Relaxed structures from a DFT study of a Si vacancy near the interface of pseudomorphic Si0.5Ge0.5 on Si(001)

They can include metastable forms and reference structures, such as a clean host or a free molecule. Learned potentials proposed many of the starting structures, and made any amorphous part.

A periodic cell (Ge60Si179, charge -2), relaxed in r2SCAN:
239
Lattice="12.174 0 0 0 12.174 0 0 0 33.1968" pbc="T T T"
Ge 7.912 0.603 0.707
Si 11.595 1.827 0.695
Si 6.677 4.272 0.69
Ge 10.349 5.477 0.69
Ge 1.837 6.679 0.737
Si 5.469 7.97 0.706
Ge 9.121 9.166 0.721
Ge 0.63 10.32 0.72
Si 4.27 11.579 0.741
Si 3.05 3.034 0.752
Ge 0.038 0.034 2.135
Si 3.664 1.219 2.131
Ge 7.263 2.463 2.129
Ge 11.011 3.638 2.127
Si 2.43 4.832 2.14
Ge 6.085 6.118 2.076
Si 1.238 8.51 2.148
Si 4.902 9.773 2.115
Si 8.491 10.972 2.144
Ge 9.797 7.325 2.156
Si 1.88 0.63 3.542
Si 5.458 1.805 3.539
Ge 9.14 3.055 3.547
Ge 4.246 5.497 3.537
Si 11.65 7.891 3.547
Ge 3.069 9.167 3.534
Si 6.694 10.377 3.53
Ge 10.329 11.571 3.528
Si 0.646 4.271 3.551
Ge 7.91 6.74 3.554
Si 6.102 0.015 4.924
Si 0.052 6.08 4.924
Si 3.672 7.338 4.941
Si 7.3 8.581 4.92
Ge 11.009 9.721 4.93
Si 2.493 11.025 4.937
Ge 9.743 1.226 5.018
Ge 1.252 2.443 4.979
Ge 4.886 3.633 4.97
Ge 8.518 4.887 4.994
Ge 5.496 7.95 6.338
Ge 9.134 9.112 6.344
Si 4.297 11.623 6.316
Si 7.868 0.639 6.358
Si 11.597 1.834 6.402
Si 3.073 3.07 6.406
Si 6.708 4.236 6.385
Ge 10.42 5.491 6.379
Ge 1.878 6.675 6.354
Ge 0.666 10.439 6.354
Si 0.038 0.057 7.81
Ge 3.716 1.241 7.799
Si 7.299 2.438 7.758
Si 11.013 3.638 7.764
Si 2.516 4.863 7.796
Ge 6.1 6.078 7.772
Si 9.739 7.304 7.774
Ge 1.23 8.551 7.763
Ge 4.907 9.838 7.772
Ge 8.57 11.009 7.752
Ge 9.156 3.043 9.132
Si 7.938 6.719 9.13
Si 1.859 0.639 9.181
Si 5.544 1.906 9.226
Ge 0.669 4.249 9.182
Si 4.308 5.439 9.216
Ge 11.549 7.921 9.196
Ge 3.065 9.185 9.207
Si 10.404 11.569 9.158
Ge 6.75 10.47 9.255
Ge 8.479 4.907 10.545
Ge 9.769 1.183 10.589
Si 1.335 2.433 10.597
Si 0.042 6.086 10.573
Ge 3.675 7.28 10.592
Ge 7.328 8.521 10.575
Si 10.941 9.772 10.569
Si 2.46 11.037 10.572
Ge 6.256 0.202 10.749
Si 4.979 3.681 10.656
Ge 10.376 5.466 11.932
Ge 0.62 10.39 11.948
Ge 11.652 1.843 11.964
Si 3.129 3.066 11.983
Si 1.826 6.638 11.967
Si 5.497 7.896 11.975
Si 9.138 9.191 11.967
Ge 4.286 11.666 11.989
Ge 6.861 4.072 12.185
Si 8.096 0.86 12.276
Ge 9.657 7.313 13.348
Ge 1.21 8.483 13.336
Ge 4.909 9.746 13.342
Si 8.603 11.007 13.349
Si 0.03 0.011 13.389
Si 3.827 1.335 13.413
Ge 10.644 3.539 13.396
Si 2.347 4.818 13.363
Ge 6.021 6.053 13.37
Si 8.26 2.709 14.117
Ge 1.912 0.651 14.724
Si 0.453 4.203 14.683
Ge 5.787 1.942 14.784
Si 4.163 5.425 14.773
Si 7.851 6.631 14.775
Ge 11.511 7.925 14.778
Ge 3.063 9.079 14.776
Ge 6.758 10.407 14.766
Si 10.385 11.561 14.769
Ge 9.531 1.306 15.937
Si 8.37 4.644 15.913
Ge 1.14 2.456 16.149
Ge 12.107 6.012 16.141
Si 6.064 0.022 16.194
Si 4.815 3.643 16.167
Si 3.615 7.228 16.168
Ge 7.292 8.485 16.16
Si 10.931 9.765 16.166
Ge 2.426 10.951 16.179
Si 11.406 1.813 17.436
Si 10.175 5.345 17.392
Si 7.891 0.566 17.534
Si 3.005 3.044 17.53
Si 6.651 4.268 17.49
Si 1.783 6.664 17.531
Si 5.424 7.877 17.535
Si 9.128 9.117 17.542
Si 0.558 10.339 17.542
Si 4.266 11.556 17.553
Si 12.089 0.016 18.844
Si 10.876 3.622 18.843
Si 9.691 7.218 18.815
Si 3.612 1.212 18.888
Si 7.259 2.422 18.855
Si 2.397 4.853 18.903
Si 6.057 6.064 18.893
Si 1.174 8.497 18.884
Si 4.834 9.711 18.897
Si 8.49 10.931 18.906
Si 1.761 0.603 20.217
Si 5.446 1.821 20.242
Si 9.076 3.022 20.238
Si 0.541 4.239 20.219
Si 7.885 6.68 20.24
Si 11.509 7.855 20.212
Si 3.001 9.11 20.25
Si 4.229 5.462 20.257
Si 6.664 10.317 20.258
Si 10.312 11.547 20.255
Si 9.698 1.204 21.61
Si 1.169 2.423 21.594
Si 4.839 3.637 21.618
Si 8.489 4.853 21.606
Si 12.135 6.06 21.602
Si 3.62 7.289 21.616
Si 7.279 8.498 21.618
Si 10.92 9.699 21.587
Si 2.384 10.95 21.592
Si 6.052 12.16 21.602
Si 7.877 0.592 22.974
Si 11.528 1.813 22.971
Si 3.002 3.03 22.963
Si 6.667 4.249 22.977
Si 10.315 5.461 22.974
Si 1.79 6.676 22.969
Si 5.45 7.895 22.977
Si 9.105 9.113 22.975
Si 0.569 10.321 22.959
Si 4.219 11.555 22.958
Si 3.62 1.206 24.329
Si 7.28 2.422 24.339
Si 10.931 3.64 24.34
Si 2.406 4.855 24.335
Si 6.062 6.074 24.345
Si 9.717 7.29 24.341
Si 1.19 8.506 24.333
Si 4.841 9.731 24.328
Si 8.497 10.943 24.337
Si 12.142 12.155 24.327
Si 1.797 0.597 25.693
Si 5.45 1.815 25.696
Si 9.108 3.031 25.705
Si 0.584 4.253 25.704
Si 4.235 5.463 25.702
Si 7.892 6.684 25.707
Si 11.543 7.904 25.706
Si 3.02 9.119 25.694
Si 6.669 10.336 25.697
Si 10.323 11.555 25.703
Si 9.724 1.209 27.072
Si 1.2 2.427 27.063
Si 4.853 3.64 27.066
Si 8.506 4.858 27.072
Si 12.158 6.081 27.072
Si 3.632 7.295 27.061
Si 7.286 8.514 27.066
Si 10.938 9.733 27.071
Si 2.418 10.95 27.058
Si 6.068 12.166 27.061
Si 7.893 0.602 28.43
Si 11.555 1.822 28.434
Si 3.029 3.038 28.43
Si 6.681 4.249 28.435
Si 10.334 5.471 28.437
Si 1.813 6.695 28.434
Si 5.46 7.9 28.426
Si 9.111 9.127 28.435
Si 0.598 10.348 28.428
Si 4.244 11.559 28.426
Si 0.005 0.002 29.799
Si 3.643 1.214 29.795
Si 7.292 2.425 29.804
Si 10.954 3.648 29.802
Si 2.433 4.87 29.797
Si 6.073 6.079 29.796
Si 9.723 7.301 29.798
Si 1.212 8.529 29.796
Si 4.86 9.731 29.784
Si 8.511 10.959 29.8
Si 1.832 0.607 31.176
Si 5.46 1.827 31.169
Si 9.127 3.037 31.162
Si 0.616 4.256 31.162
Si 4.255 5.479 31.174
Si 7.894 6.694 31.163
Si 11.556 7.919 31.151
Si 3.044 9.133 31.161
Si 6.679 10.347 31.155
Si 10.351 11.573 31.154
Si 9.77 1.224 32.529
Si 1.241 2.441 32.544
Si 4.85 3.65 32.547
Si 8.49 4.857 32.516
Si 0.009 6.095 32.499
Si 3.67 7.321 32.532
Si 7.281 8.525 32.522
Si 10.957 9.75 32.509
Si 2.474 10.96 32.538
Si 6.058 12.167 32.523

A periodic cell (Ge60Si179, charge -1, net moment 1 μB), relaxed in r2SCAN:
239
Lattice="12.174 0 0 0 12.174 0 0 0 33.1968" pbc="T T T"
Ge 7.909 0.598 0.704
Si 11.59 1.822 0.689
Si 3.044 3.025 0.744
Si 6.672 4.265 0.685
Ge 10.344 5.473 0.681
Ge 1.833 6.672 0.727
Si 5.465 7.965 0.7
Ge 9.116 9.163 0.714
Ge 0.626 10.315 0.711
Si 4.266 11.574 0.736
Ge 0.026 0.025 2.124
Si 3.652 1.209 2.124
Ge 7.25 2.454 2.123
Ge 10.996 3.631 2.115
Si 2.414 4.82 2.125
Ge 6.072 6.109 2.065
Ge 9.784 7.318 2.143
Si 1.226 8.5 2.133
Si 4.893 9.764 2.105
Si 8.481 10.964 2.138
Si 1.865 0.616 3.529
Si 5.443 1.793 3.53
Ge 9.126 3.045 3.536
Si 0.627 4.262 3.534
Ge 4.228 5.48 3.515
Ge 7.895 6.729 3.536
Si 11.636 7.882 3.528
Ge 3.056 9.152 3.514
Si 6.68 10.366 3.52
Ge 10.32 11.562 3.517
Si 6.078 -0.001 4.913
Si 0.027 6.07 4.902
Si 3.642 7.314 4.912
Si 7.28 8.564 4.901
Ge 10.997 9.706 4.912
Si 2.471 11.002 4.915
Ge 9.724 1.214 5.003
Ge 1.225 2.431 4.954
Ge 4.861 3.621 4.954
Ge 8.496 4.877 4.977
Si 7.847 0.62 6.338
Ge 1.846 6.666 6.33
Ge 5.465 7.92 6.299
Ge 9.12 9.094 6.315
Ge 0.654 10.411 6.341
Si 4.266 11.598 6.295
Si 11.578 1.815 6.383
Si 3.038 3.058 6.379
Si 6.683 4.227 6.364
Ge 10.396 5.481 6.357
Si 7.264 2.422 7.726
Si 10.991 3.626 7.733
Ge 4.853 9.787 7.729
Ge 8.545 10.981 7.72
Si 0.018 0.03 7.782
Ge 3.653 1.218 7.76
Si 2.469 4.854 7.763
Ge 6.07 6.067 7.751
Si 9.722 7.294 7.753
Ge 1.203 8.523 7.764
Ge 9.13 3.021 9.088
Si 7.91 6.731 9.098
Si 10.39 11.519 9.116
Si 1.815 0.62 9.179
Si 5.484 1.874 9.158
Ge 0.633 4.236 9.166
Si 4.252 5.449 9.171
Ge 11.519 7.893 9.2
Ge 3.035 9.155 9.21
Ge 6.707 10.388 9.174
Ge 9.768 1.148 10.508
Ge 8.5 4.918 10.473
Ge 6.136 0.097 10.602
Si 1.261 2.419 10.589
Si 4.845 3.644 10.558
Si 0.012 6.054 10.579
Ge 3.651 7.255 10.612
Ge 7.313 8.509 10.581
Si 10.918 9.749 10.569
Si 2.413 11.012 10.566
Si 7.998 0.663 12.018
Ge 11.574 1.83 11.973
Si 3.054 3.052 11.978
Ge 6.717 4.207 11.957
Ge 10.334 5.449 11.954
Si 1.789 6.622 11.985
Si 5.493 7.873 11.989
Si 9.126 9.187 11.984
Ge 0.585 10.382 11.959
Ge 4.245 11.623 11.973
Ge 1.194 8.483 13.349
Si 0.005 0.02 13.397
Si 3.789 1.312 13.375
Si 7.772 2.578 13.377
Ge 10.472 3.489 13.418
Si 2.28 4.794 13.383
Ge 6.031 6.04 13.418
Ge 9.651 7.308 13.368
Ge 4.906 9.731 13.351
Si 8.607 11.017 13.369
Ge 1.897 0.661 14.734
Ge 5.748 1.915 14.746
Si 0.358 4.187 14.728
Si 4.137 5.41 14.781
Si 7.915 6.525 14.828
Ge 11.497 7.967 14.805
Ge 3.06 9.079 14.786
Ge 6.774 10.372 14.769
Si 10.348 11.712 14.808
Ge 9.624 1.551 16.064
Si 8.565 4.637 16.134
Si 6.152 0.027 16.186
Ge 1.162 2.471 16.185
Si 4.895 3.665 16.164
Ge 12.116 6.049 16.174
Si 3.639 7.234 16.178
Ge 7.336 8.439 16.167
Si 10.922 9.852 16.166
Ge 2.452 10.968 16.186
Si 3.067 3.053 17.527
Si 6.715 4.277 17.535
Si 1.816 6.675 17.546
Si 5.457 7.88 17.543
Si 4.314 11.59 17.539
Si 7.957 0.629 17.551
Si 11.496 1.811 17.562
Si 10.268 5.432 17.554
Si 9.154 9.143 17.557
Si 0.577 10.365 17.551
Si 12.157 0.01 18.92
Si 3.653 1.225 18.901
Si 7.284 2.434 18.907
Si 10.951 3.645 18.928
Si 2.446 4.863 18.911
Si 6.09 6.08 18.918
Si 9.741 7.297 18.903
Si 1.201 8.519 18.89
Si 4.877 9.736 18.888
Si 8.518 10.964 18.912
Si 3.037 9.136 20.246
Si 1.823 0.609 20.263
Si 5.469 1.833 20.276
Si 9.114 3.042 20.274
Si 0.611 4.257 20.272
Si 4.263 5.479 20.279
Si 7.913 6.706 20.272
Si 11.564 7.903 20.269
Si 6.696 10.34 20.267
Si 10.341 11.56 20.281
Si 9.728 1.216 21.636
Si 1.218 2.432 21.632
Si 4.864 3.654 21.643
Si 8.518 4.873 21.632
Si 0.007 6.084 21.634
Si 3.647 7.314 21.624
Si 7.301 8.522 21.639
Si 10.955 9.732 21.633
Si 2.433 10.956 21.624
Si 6.078 12.17 21.625
Si 7.904 0.603 22.993
Si 11.561 1.825 22.991
Si 3.038 3.044 22.998
Si 6.694 4.264 22.997
Si 10.348 5.477 22.991
Si 1.827 6.702 22.995
Si 5.473 7.913 22.993
Si 9.13 9.127 22.997
Si 0.607 10.347 22.99
Si 4.257 11.561 22.991
Si 12.171 0 24.353
Si 3.65 1.215 24.353
Si 7.302 2.433 24.354
Si 10.956 3.652 24.355
Si 2.433 4.873 24.356
Si 6.082 6.088 24.358
Si 9.739 7.301 24.357
Si 1.215 8.525 24.357
Si 4.867 9.738 24.355
Si 8.519 10.954 24.357
Si 1.823 0.611 25.714
Si 5.476 1.824 25.714
Si 9.13 3.04 25.716
Si 0.606 4.266 25.717
Si 4.258 5.476 25.719
Si 7.912 6.693 25.718
Si 11.563 7.915 25.72
Si 3.041 9.132 25.716
Si 6.693 10.344 25.717
Si 10.345 11.565 25.717
Si 9.739 1.217 27.082
Si 1.218 2.44 27.077
Si 4.87 3.648 27.079
Si 8.52 4.865 27.08
Si 12.171 6.09 27.083
Si 3.647 7.304 27.076
Si 7.303 8.518 27.079
Si 10.953 9.741 27.082
Si 2.434 10.96 27.075
Si 6.085 12.172 27.076
Si 7.909 0.607 28.439
Si 11.569 1.828 28.44
Si 3.044 3.046 28.44
Si 6.695 4.254 28.443
Si 10.345 5.477 28.443
Si 1.825 6.7 28.444
Si 5.474 7.906 28.435
Si 9.125 9.132 28.444
Si 0.61 10.353 28.437
Si 4.258 11.566 28.437
Si 0.011 0.005 29.803
Si 3.65 1.218 29.8
Si 7.299 2.427 29.809
Si 10.96 3.651 29.805
Si 2.439 4.874 29.803
Si 6.08 6.08 29.801
Si 9.73 7.302 29.803
Si 1.217 8.532 29.801
Si 4.868 9.734 29.79
Si 8.518 10.961 29.806
Si 1.836 0.607 31.176
Si 5.466 1.827 31.172
Si 9.131 3.037 31.163
Si 0.62 4.255 31.162
Si 4.26 5.479 31.176
Si 7.899 6.694 31.164
Si 11.56 7.919 31.152
Si 3.049 9.134 31.162
Si 6.684 10.348 31.158
Si 10.355 11.574 31.155
Si 9.767 1.222 32.528
Si 1.237 2.437 32.54
Si 4.847 3.647 32.545
Si 8.486 4.854 32.514
Si 0.006 6.091 32.495
Si 3.669 7.318 32.528
Si 7.279 8.523 32.52
Si 10.955 9.747 32.505
Si 2.472 10.958 32.535
Si 6.057 12.165 32.522

A periodic cell (Ge60Si179), relaxed in r2SCAN:
239
Lattice="12.174 0 0 0 12.174 0 0 0 33.1968" pbc="T T T"
Ge 7.91 0.598 0.703
Si 11.59 1.822 0.687
Si 3.044 3.024 0.741
Si 6.673 4.266 0.684
Ge 10.344 5.473 0.679
Ge 1.833 6.672 0.725
Si 5.465 7.965 0.698
Ge 9.117 9.164 0.713
Ge 0.626 10.314 0.709
Si 4.268 11.574 0.734
Ge 0.026 0.024 2.12
Si 3.652 1.209 2.121
Ge 7.251 2.453 2.12
Ge 10.995 3.631 2.111
Si 2.413 4.819 2.121
Ge 6.072 6.109 2.062
Ge 9.784 7.319 2.139
Si 1.226 8.499 2.129
Si 4.893 9.764 2.102
Si 8.481 10.963 2.135
Si 1.864 0.615 3.523
Si 5.444 1.793 3.526
Ge 9.126 3.045 3.532
Si 0.625 4.262 3.529
Ge 4.227 5.479 3.509
Ge 7.895 6.73 3.532
Si 11.635 7.882 3.524
Ge 3.055 9.152 3.509
Si 6.68 10.366 3.516
Ge 10.32 11.561 3.514
Ge 1.222 2.43 4.947
Ge 4.861 3.621 4.947
Si 0.025 6.07 4.896
Si 3.641 7.313 4.904
Si 7.279 8.565 4.898
Ge 10.996 9.705 4.907
Si 2.469 11.001 4.908
Si 6.077 12.172 4.908
Ge 9.723 1.212 4.997
Ge 8.495 4.877 4.971
Si 7.846 0.619 6.331
Ge 1.844 6.668 6.32
Ge 5.462 7.918 6.291
Ge 9.12 9.093 6.31
Ge 0.654 10.41 6.336
Si 4.264 11.595 6.287
Si 11.577 1.813 6.377
Si 3.035 3.059 6.367
Si 6.681 4.228 6.357
Ge 10.394 5.481 6.351
Ge 3.645 1.216 7.745
Si 7.26 2.421 7.716
Si 10.991 3.625 7.723
Si 2.471 4.856 7.748
Ge 6.069 6.068 7.745
Si 9.722 7.293 7.748
Ge 4.845 9.783 7.72
Ge 8.543 10.98 7.714
Si 0.016 0.027 7.777
Ge 1.205 8.523 7.757
Si 5.475 1.87 9.14
Ge 9.128 3.019 9.074
Ge 0.635 4.239 9.149
Si 7.909 6.732 9.095
Si 10.388 11.515 9.112
Si 1.814 0.619 9.171
Si 4.248 5.452 9.16
Ge 11.52 7.897 9.191
Ge 3.032 9.155 9.21
Ge 6.702 10.377 9.158
Ge 9.762 1.149 10.497
Si 4.834 3.639 10.537
Ge 8.5 4.913 10.463
Ge 6.113 0.084 10.573
Si 1.262 2.426 10.572
Si 0.024 6.058 10.561
Ge 3.656 7.254 10.611
Ge 7.311 8.509 10.579
Si 10.914 9.747 10.568
Si 2.404 11.013 10.565
Ge 6.704 4.201 11.929
Ge 10.343 5.459 11.928
Si 7.974 0.639 11.979
Ge 11.571 1.843 11.952
Si 3.05 3.053 11.968
Si 1.79 6.631 11.981
Si 5.501 7.863 11.992
Si 9.124 9.182 11.985
Ge 0.572 10.392 11.961
Ge 4.241 11.615 11.968
Si 7.714 2.538 13.325
Ge 1.191 8.494 13.347
Ge 4.905 9.721 13.348
Si 12.17 0.049 13.392
Si 3.773 1.305 13.362
Ge 10.501 3.517 13.396
Si 2.291 4.803 13.374
Ge 6.04 6.016 13.416
Ge 9.659 7.297 13.367
Si 8.589 11.02 13.363
Ge 1.888 0.672 14.735
Ge 5.731 1.885 14.734
Si 0.368 4.218 14.717
Si 4.146 5.401 14.781
Si 7.955 6.418 14.811
Ge 11.485 8.012 14.802
Ge 3.058 9.079 14.787
Ge 6.783 10.322 14.77
Si 10.31 11.801 14.783
Ge 9.593 1.62 16.18
Ge 1.171 2.499 16.178
Si 4.898 3.646 16.159
Si 8.629 4.519 16.207
Ge 12.123 6.082 16.171
Si 3.644 7.231 16.175
Ge 7.361 8.366 16.169
Si 10.898 9.918 16.168
Ge 2.446 10.973 16.182
Si 6.142 12.169 16.178
Si 3.072 3.055 17.534
Si 1.824 6.683 17.549
Si 5.463 7.865 17.54
Si 0.57 10.38 17.548
Si 4.307 11.584 17.542
Si 7.903 0.633 17.584
Si 11.527 1.862 17.593
Si 6.71 4.238 17.551
Si 10.31 5.432 17.583
Si 9.154 9.144 17.552
Si 12.149 0.016 18.924
Si 3.651 1.222 18.904
Si 2.452 4.868 18.915
Si 6.103 6.073 18.917
Si 9.743 7.306 18.91
Si 1.2 8.528 18.886
Si 4.881 9.729 18.884
Si 8.52 10.959 18.917
Si 7.261 2.427 18.956
Si 10.975 3.665 18.979
Si 3.039 9.137 20.243
Si 1.82 0.616 20.266
Si 5.446 1.827 20.308
Si 9.116 3.043 20.291
Si 0.638 4.268 20.304
Si 4.272 5.475 20.28
Si 7.918 6.706 20.277
Si 11.572 7.902 20.272
Si 6.69 10.344 20.269
Si 10.338 11.562 20.287
Si 9.729 1.216 21.648
Si 1.226 2.431 21.65
Si 8.521 4.877 21.643
Si 3.653 7.316 21.621
Si 7.304 8.526 21.64
Si 10.956 9.731 21.635
Si 2.432 10.955 21.622
Si 6.074 12.165 21.641
Si 4.858 3.658 21.66
Si 0.015 6.094 21.65
Si 7.903 0.603 23.002
Si 11.563 1.825 23
Si 3.04 3.045 23.018
Si 6.695 4.266 23.006
Si 10.353 5.48 23
Si 1.838 6.706 23.003
Si 5.474 7.918 22.994
Si 9.131 9.129 23
Si 0.609 10.346 22.991
Si 4.25 11.56 22.999
Si 3.653 1.214 24.364
Si 7.303 2.434 24.361
Si 10.958 3.653 24.361
Si 2.433 4.877 24.367
Si 6.083 6.092 24.361
Si 9.74 7.304 24.362
Si 1.22 8.528 24.362
Si 4.865 9.738 24.361
Si 8.52 10.954 24.362
Si 0 12.172 24.358
Si 1.824 0.611 25.721
Si 5.479 1.824 25.722
Si 9.132 3.041 25.721
Si 0.606 4.268 25.724
Si 4.261 5.479 25.725
Si 7.913 6.695 25.721
Si 11.566 7.917 25.722
Si 3.043 9.133 25.724
Si 6.693 10.345 25.72
Si 10.347 11.565 25.721
Si 9.741 1.217 27.085
Si 1.219 2.44 27.081
Si 4.872 3.65 27.082
Si 8.521 4.866 27.083
Si 12.171 6.092 27.087
Si 3.648 7.305 27.082
Si 7.303 8.52 27.083
Si 10.955 9.742 27.085
Si 2.436 10.961 27.08
Si 6.088 12.172 27.081
Si 7.911 0.608 28.442
Si 11.57 1.829 28.443
Si 3.046 3.046 28.442
Si 6.697 4.255 28.446
Si 10.345 5.478 28.445
Si 1.825 6.701 28.447
Si 5.476 7.907 28.439
Si 9.126 9.133 28.446
Si 0.612 10.354 28.44
Si 4.261 11.567 28.44
Si 0.012 0.005 29.804
Si 3.652 1.219 29.802
Si 7.301 2.428 29.81
Si 10.96 3.652 29.806
Si 2.44 4.874 29.804
Si 6.081 6.081 29.803
Si 9.73 7.303 29.805
Si 1.218 8.532 29.803
Si 4.869 9.735 29.793
Si 8.52 10.961 29.807
Si 1.838 0.607 31.176
Si 5.468 1.828 31.172
Si 9.132 3.037 31.164
Si 0.62 4.255 31.163
Si 4.261 5.479 31.176
Si 7.9 6.695 31.165
Si 11.561 7.919 31.153
Si 3.05 9.134 31.163
Si 6.686 10.349 31.158
Si 10.356 11.574 31.155
Si 9.768 1.222 32.527
Si 1.237 2.436 32.539
Si 4.848 3.647 32.545
Si 8.487 4.855 32.513
Si 0.006 6.091 32.494
Si 3.669 7.319 32.528
Si 7.28 8.523 32.519
Si 10.956 9.747 32.505
Si 2.473 10.959 32.535
Si 6.058 12.165 32.522
